Relaxed surfaces of RuNi2Si6 (P-3m1)

Miller indices refer to the conventional cell with roughly a = 3.9 Å, c = 9.5 Å. A slab's termination, or an adsorbate's site, needn't be the most stable one. Unless it was free, the lattice is the bulk crystal's, which may come from another functional.

A (01-11) slab (6 Ni, 3 Ru and 18 Si atoms), relaxed in RPBE:
27
Lattice="3.9054 0 0 -1.9527 10.2631 0 0 0 22.427" pbc="T T F"
Si 0.001 2.331 7.3
Si -0.002 8.917 7.276
Si 1.953 5.685 7.382
Ru 1.949 10.203 7.815
Ni 1.951 3.471 8.072
Ni -0.001 6.739 8.096
Si 1.95 1.181 8.749
Si 1.951 7.91 8.791
Si -0.002 4.506 8.868
Si 1.953 10.18 10.23
Si 1.952 3.428 10.439
Si 0 6.808 10.424
Ru 1.953 1.115 11.213
Ni 1.953 7.92 11.172
Ni 0 4.572 11.255
Si 1.953 5.684 12.003
Si 0 9.064 11.988
Si 0 2.312 12.197
Si 0.002 4.582 13.636
Si 1.955 7.986 13.559
Si 1.956 1.048 13.678
Ni 1.954 5.753 14.331
Ni 0.001 9.021 14.355
Ru 0.004 2.29 14.612
Si 0 6.807 15.045
Si 1.951 10.161 15.127
Si 1.954 3.576 15.151

A (01-11) slab with H added as an adsorbate (1 H, 12 Ni, 6 Ru and 36 Si atoms), relaxed in RPBE with the first 30 atoms held:
55
Lattice="7.8109 0 0 -1.9527 10.2631 0 0 0 22.427" pbc="T T F"
Si -0.002 8.917 6.026
Si 3.904 8.917 6.026
Si 0.001 2.331 6.05
Si 3.907 2.331 6.05
Si 1.953 5.685 6.132
Si 5.858 5.685 6.132
Ru 1.949 10.203 6.565
Ru 5.854 10.203 6.565
Ni 1.951 3.471 6.822
Ni 5.857 3.471 6.822
Ni -0.001 6.739 6.846
Ni 3.904 6.739 6.846
Si 1.95 1.181 7.499
Si 5.855 1.181 7.499
Si 1.951 7.91 7.541
Si 5.857 7.91 7.541
Si -0.002 4.506 7.618
Si 3.903 4.506 7.618
Si 1.953 10.18 8.98
Si 5.858 10.18 8.98
Si 1.952 3.428 9.189
Si 5.858 3.428 9.189
Si 0 6.808 9.174
Si 3.905 6.808 9.174
Ni 1.953 7.92 9.922
Ni 5.858 7.92 9.922
Ru 1.953 1.115 9.963
Ru 5.858 1.115 9.963
Ni 0 4.572 10.005
Ni 3.905 4.572 10.005
Si 5.861 5.674 10.744
Si 0.002 9.057 10.731
Si 3.909 9.07 10.728
Si 1.955 5.695 10.751
Si 0.016 2.317 10.941
Si 3.893 2.319 10.921
Si 5.856 7.909 12.28
Si 1.966 8.016 12.311
Si 1.948 0.966 12.376
Si 0.032 4.571 12.384
Si 3.883 4.578 12.371
Si 5.87 1.109 12.457
Ni 5.859 5.675 13.074
Ni 1.962 5.815 13.083
Ni -0.023 8.999 13.115
Ni 3.94 9.056 13.107
Ru 0.118 2.326 13.424
Ru 3.807 2.276 13.353
Si 5.847 3.452 13.848
Si -0.028 6.791 13.796
Si 3.943 6.819 13.778
Si 5.867 10.125 13.817
Si 1.96 10.154 13.857
Si 1.991 3.728 13.975
H 0.071 1.162 14.847

A (01-11) slab with H added as an adsorbate (1 H, 12 Ni, 6 Ru and 36 Si atoms), relaxed in RPBE with the first 30 atoms held:
55
Lattice="7.8109 0 0 -1.9527 10.2631 0 0 0 22.427" pbc="T T F"
Si -0.002 8.917 6.026
Si 3.904 8.917 6.026
Si 0.001 2.331 6.05
Si 3.907 2.331 6.05
Si 1.953 5.685 6.132
Si 5.858 5.685 6.132
Ru 1.949 10.203 6.565
Ru 5.854 10.203 6.565
Ni 1.951 3.471 6.822
Ni 5.857 3.471 6.822
Ni -0.001 6.739 6.846
Ni 3.904 6.739 6.846
Si 1.95 1.181 7.499
Si 5.855 1.181 7.499
Si 1.951 7.91 7.541
Si 5.857 7.91 7.541
Si -0.002 4.506 7.618
Si 3.903 4.506 7.618
Si 1.953 10.18 8.98
Si 5.858 10.18 8.98
Si 1.952 3.428 9.189
Si 5.858 3.428 9.189
Si 0 6.808 9.174
Si 3.905 6.808 9.174
Ni 1.953 7.92 9.922
Ni 5.858 7.92 9.922
Ru 1.953 1.115 9.963
Ru 5.858 1.115 9.963
Ni 0 4.572 10.005
Ni 3.905 4.572 10.005
Si 1.952 5.696 10.745
Si 5.861 5.677 10.739
Si 3.914 9.066 10.704
Si 0.002 9.059 10.752
Si 0.018 2.314 10.914
Si 3.882 2.323 10.929
Si 1.977 8.038 12.312
Si 5.869 7.966 12.298
Si 1.955 0.935 12.367
Si 5.815 1.157 12.443
Si 0.014 4.577 12.363
Si 3.878 4.574 12.383
Ni 5.85 5.689 13.072
Ni 1.958 5.831 13.073
Ni 3.956 9.073 13.081
Ni 0.02 8.975 13.207
Ru 0.116 2.276 13.333
Ru 3.758 2.29 13.364
Si -0.025 6.736 13.774
Si 3.936 6.831 13.753
Si 5.857 3.42 13.856
Si 2.02 10.166 13.888
Si 5.827 10.191 13.856
Si 1.933 3.743 13.952
H -0.792 9.393 14.65

A (01-11) slab with H added as an adsorbate (1 H, 12 Ni, 6 Ru and 36 Si atoms), relaxed in RPBE with the first 30 atoms held:
55
Lattice="7.8109 0 0 -1.9527 10.2631 0 0 0 22.427" pbc="T T F"
Si -0.002 8.917 6.026
Si 3.904 8.917 6.026
Si 0.001 2.331 6.05
Si 3.907 2.331 6.05
Si 1.953 5.685 6.132
Si 5.858 5.685 6.132
Ru 1.949 10.203 6.565
Ru 5.854 10.203 6.565
Ni 1.951 3.471 6.822
Ni 5.857 3.471 6.822
Ni -0.001 6.739 6.846
Ni 3.904 6.739 6.846
Si 1.95 1.181 7.499
Si 5.855 1.181 7.499
Si 1.951 7.91 7.541
Si 5.857 7.91 7.541
Si -0.002 4.506 7.618
Si 3.903 4.506 7.618
Si 1.953 10.18 8.98
Si 5.858 10.18 8.98
Si 1.952 3.428 9.189
Si 5.858 3.428 9.189
Si 0 6.808 9.174
Si 3.905 6.808 9.174
Ni 1.953 7.92 9.922
Ni 5.858 7.92 9.922
Ru 1.953 1.115 9.963
Ru 5.858 1.115 9.963
Ni 0 4.572 10.005
Ni 3.905 4.572 10.005
Si 0.006 9.065 10.639
Si 1.962 5.676 10.703
Si 5.854 5.695 10.715
Si 3.909 9.068 10.727
Si -0.02 2.321 10.928
Si 3.927 2.325 10.935
Si 1.954 7.985 12.335
Si 5.864 8.056 12.325
Si 5.86 0.965 12.375
Si -0.025 4.598 12.398
Si 3.941 4.597 12.361
Si 1.961 1.186 12.479
Ni 1.966 5.694 13.003
Ni 5.853 5.851 13.017
Ni 0.019 9.132 12.978
Ni 3.897 9.013 13.12
Ru -0.142 2.33 13.352
Ru 4.059 2.334 13.361
Si 0.029 6.866 13.69
Si 1.966 3.448 13.844
Si 3.874 6.79 13.777
Si 1.954 10.197 13.852
Si 5.871 10.19 13.857
Si 5.861 3.806 13.999
H 0.101 6.952 15.189

A (01-11) slab with CO added as an adsorbate (1 C, 12 Ni, 1 O, 6 Ru and 36 Si atoms), relaxed in RPBE with the first 30 atoms held:
56
Lattice="7.8109 0 0 -1.9527 10.2631 0 0 0 22.427" pbc="T T F"
Si -0.002 8.917 6.026
Si 3.904 8.917 6.026
Si 0.001 2.331 6.05
Si 3.907 2.331 6.05
Si 1.953 5.685 6.132
Si 5.858 5.685 6.132
Ru 1.949 10.203 6.565
Ru 5.854 10.203 6.565
Ni 1.951 3.471 6.822
Ni 5.857 3.471 6.822
Ni -0.001 6.739 6.846
Ni 3.904 6.739 6.846
Si 1.95 1.181 7.499
Si 5.855 1.181 7.499
Si 1.951 7.91 7.541
Si 5.857 7.91 7.541
Si -0.002 4.506 7.618
Si 3.903 4.506 7.618
Si 1.953 10.18 8.98
Si 5.858 10.18 8.98
Si 1.952 3.428 9.189
Si 5.858 3.428 9.189
Si 0 6.808 9.174
Si 3.905 6.808 9.174
Ni 1.953 7.92 9.922
Ni 5.858 7.92 9.922
Ru 1.953 1.115 9.963
Ru 5.858 1.115 9.963
Ni 0 4.572 10.005
Ni 3.905 4.572 10.005
Si 1.953 5.685 10.73
Si 5.863 5.689 10.728
Si 0.004 9.062 10.71
Si 3.91 9.062 10.712
Si -0.001 2.307 10.896
Si 3.91 2.304 10.895
Si -0.003 4.583 12.332
Si 1.957 7.936 12.272
Si 5.863 7.972 12.299
Si 5.823 1.044 12.427
Si 1.997 1.062 12.44
Si 3.917 4.531 12.396
Ni 1.962 5.708 13.07
Ni 5.859 5.743 13.062
Ni 0.02 9.02 13.09
Ni 3.898 9.017 13.092
Ru -0.009 2.283 13.322
Ru 3.933 2.292 13.678
Si 0.013 6.795 13.764
Si 3.902 6.804 13.77
Si 1.957 10.092 13.82
Si 5.869 10.177 13.805
Si 1.905 3.55 13.867
Si 5.928 3.612 13.885
C 3.931 2.212 15.581
O 3.931 2.177 16.743
